Relaxed point defects in AlLaN2 (P3121)

Each is one defect in a periodic cell, named by the atoms that it adds and removes. Nearby atoms may have rearranged, and its site needn't be the most stable one. Unless it was free, the lattice is the bulk crystal's, which may come from another functional.

Al in place of one N atom (Al19La18N35, charge +5, atomic moments summing to 0.4 μB), relaxed in r2SCAN:
72
Lattice="8.4186 4.8605 0 0 9.721 0 0 0 12.8649" pbc="T T T"
Al 1.606 2.74 0.028
Al 4.411 7.601 0.022
Al 5.645 9.73 0.037
Al 7.084 12.242 0.021
N 3.913 9.277 0.74
N 6.279 4.031 0.803
N 0.836 4.167 0.923
La 7.526 6.339 1.01
La 1.896 6.47 1.105
N 6.758 10.736 1.29
La 4.365 11.818 1.284
N 1.573 1.395 1.355
N 4.381 6.317 1.353
Al 8.002 9.692 2.113
Al 5.206 4.904 2.188
Al 2.472 9.724 2.152
N 1.696 8.186 2.829
N 4.338 3.575 3.14
La 1.832 3.205 3.314
La 4.619 8.021 3.293
La 7.447 12.842 3.29
N 6.514 5.559 3.373
N 0.633 5.519 3.479
N 3.59 10.398 3.522
Al 1.627 6.926 4.279
Al 4.438 11.801 4.391
Al 7.261 6.759 4.477
N 0.529 2.119 5.043
N 3.311 6.935 5.057
N 6.135 11.856 5.114
La 1.979 9.729 5.398
La 4.736 4.845 5.454
La 7.56 9.767 5.467
N 0.491 7.712 5.581
N 6.096 7.681 5.573
N 3.33 2.788 5.746
Al 4.432 7.662 6.444
Al 1.632 2.808 6.45
Al 7.278 12.582 6.472
N 0.782 4.257 7.177
N 6.442 4.286 7.307
N 3.588 9.095 7.265
La 1.858 6.572 7.52
La 7.469 6.559 7.596
La 4.686 11.396 7.556
N 1.519 1.439 7.763
N 4.386 6.331 7.807
N 7.232 11.208 7.808
Al 5.204 4.885 8.633
Al 2.326 9.711 8.575
Al 8.073 9.73 8.55
N 1.451 8.304 9.405
N 7.242 8.312 9.411
N 4.494 3.362 9.479
La 1.927 3.087 9.582
La 4.669 8.128 9.621
La 7.423 12.892 9.665
N 1.005 5.452 9.803
N 3.447 10.343 9.959
N 6.323 5.556 10.051
Al 1.652 6.941 10.693
Al 7.213 6.999 10.765
Al 4.386 11.689 10.787
N 3.286 7.006 11.547
N 0.444 2.049 11.578
La 8.087 9.669 11.618
La 4.638 4.865 11.729
N 5.934 11.226 11.689
La 1.95 9.697 11.768
N 3.245 2.84 12.06
N 0.367 7.384 12.094
N 6.127 7.996 12.212

Al in place of one N atom (Al19La18N35, charge -1, atomic moments summing to 0.5 μB), loosely relaxed in r2SCAN:
72
Lattice="8.4186 4.8605 0 0 9.721 0 0 0 12.8649" pbc="T T T"
Al 1.719 2.816 0.022
Al 4.503 7.709 0.061
N 6.304 4.219 0.725
N 1.246 4.46 0.665
N 3.452 9.083 0.788
La 1.865 6.823 0.882
La 7.441 6.411 0.951
La 4.786 11.276 1.122
N 4.35 6.273 1.317
N 7.634 11.44 1.271
N 1.478 1.476 1.361
Al 0.029 5.073 1.942
Al 5.16 4.806 2.121
Al 2.32 9.764 2.165
Al 6.587 8.749 2.51
N 4.396 3.306 2.901
N 1.574 8.255 3.024
La 1.863 3.124 3.232
La 7.434 12.85 3.234
La 4.209 7.786 3.319
N 6.334 5.385 3.513
N 0.808 5.391 3.599
N 3.403 10.373 3.557
Al 7.146 6.846 4.317
Al 4.4 11.73 4.301
Al 1.539 6.874 4.365
N 0.426 2.045 5.104
N 6.036 11.798 5.148
N 3.173 6.798 5.247
La 4.766 4.787 5.405
La 1.885 9.722 5.375
La 7.465 9.685 5.371
N 3.255 2.802 5.646
N 6.048 7.531 5.714
N 0.416 7.642 5.657
Al 1.584 2.802 6.434
Al 4.39 7.604 6.503
Al 7.191 12.496 6.47
N 0.743 4.231 7.238
N 3.599 9.129 7.17
N 6.365 4.235 7.254
La 1.806 6.506 7.497
La 7.441 6.534 7.519
La 4.622 11.405 7.509
N 1.564 1.464 7.801
N 7.13 11.151 7.815
N 4.335 6.305 7.885
Al 2.412 9.708 8.534
Al 5.193 4.853 8.632
Al 7.986 9.714 8.6
N 7.181 8.235 9.35
N 1.57 8.254 9.262
N 4.36 3.393 9.411
La 1.852 3.181 9.635
La 4.669 8.036 9.689
La 7.454 12.888 9.657
N 0.793 5.472 9.944
N 3.624 10.319 9.884
N 6.413 5.433 9.973
Al 1.632 6.979 10.649
Al 7.246 6.914 10.704
Al 4.485 11.734 10.731
N 0.495 2.173 11.539
N 3.28 7.005 11.515
N 6.167 11.686 11.517
La 2.011 9.809 11.731
La 4.645 4.863 11.832
N 0.481 7.878 11.886
La 7.641 9.673 11.865
N 6.08 7.636 11.989
N 3.378 2.618 12.115
Al 7.285 12.61 12.77

Al in place of one N atom (Al19La18N35, charge -3, atomic moments summing to 0.4 μB), loosely relaxed in r2SCAN:
72
Lattice="8.4186 4.8605 0 0 9.721 0 0 0 12.8649" pbc="T T T"
Al 1.719 2.889 0.004
Al 4.599 7.751 0.197
N 1.242 4.537 0.628
N 6.181 4.166 0.704
N 3.434 9.103 0.795
La 1.844 6.894 0.862
La 7.489 6.355 0.961
La 4.736 11.313 1.12
N 7.653 11.458 1.228
N 4.266 6.24 1.322
N 1.589 1.594 1.355
Al 0.006 5.097 1.963
Al 5.123 4.811 2.121
Al 2.267 9.785 2.149
Al 6.565 8.692 2.373
N 4.369 3.336 2.943
N 1.607 8.286 3.102
La 1.858 3.16 3.215
La 7.451 12.858 3.181
La 4.201 7.862 3.322
N 6.349 5.365 3.496
N 0.843 5.433 3.591
N 3.383 10.39 3.555
Al 7.137 6.879 4.238
Al 4.394 11.733 4.299
Al 1.563 6.887 4.385
N 0.4 2.049 5.087
N 6.02 11.797 5.168
N 3.188 6.772 5.273
La 7.462 9.715 5.272
La 4.778 4.786 5.371
La 1.858 9.742 5.363
N 3.248 2.801 5.654
N 6.035 7.548 5.659
N 0.427 7.625 5.68
Al 1.566 2.801 6.415
Al 4.394 7.611 6.501
Al 7.192 12.496 6.465
N 3.6 9.148 7.148
N 0.718 4.227 7.206
N 6.372 4.254 7.225
La 1.817 6.489 7.486
La 7.423 6.558 7.497
La 4.616 11.408 7.494
N 1.543 1.465 7.79
N 7.111 11.153 7.812
N 4.36 6.335 7.898
Al 2.403 9.71 8.521
Al 5.206 4.862 8.617
Al 7.975 9.71 8.576
N 1.572 8.233 9.209
N 7.171 8.235 9.334
N 4.362 3.397 9.368
La 1.846 3.181 9.635
La 4.646 8.051 9.739
La 7.444 12.88 9.651
N 6.444 5.42 9.94
N 0.806 5.458 9.903
N 3.596 10.338 9.874
Al 1.615 6.98 10.62
Al 7.236 6.911 10.69
Al 4.466 11.758 10.716
N 0.481 2.2 11.54
N 3.247 7.045 11.516
N 6.142 11.654 11.498
La 4.588 4.928 11.841
N 0.411 7.872 11.774
La 1.968 9.815 11.767
N 6.049 7.586 11.948
La 7.633 9.67 11.897
N 3.349 2.69 12.053
Al 7.26 12.625 12.75
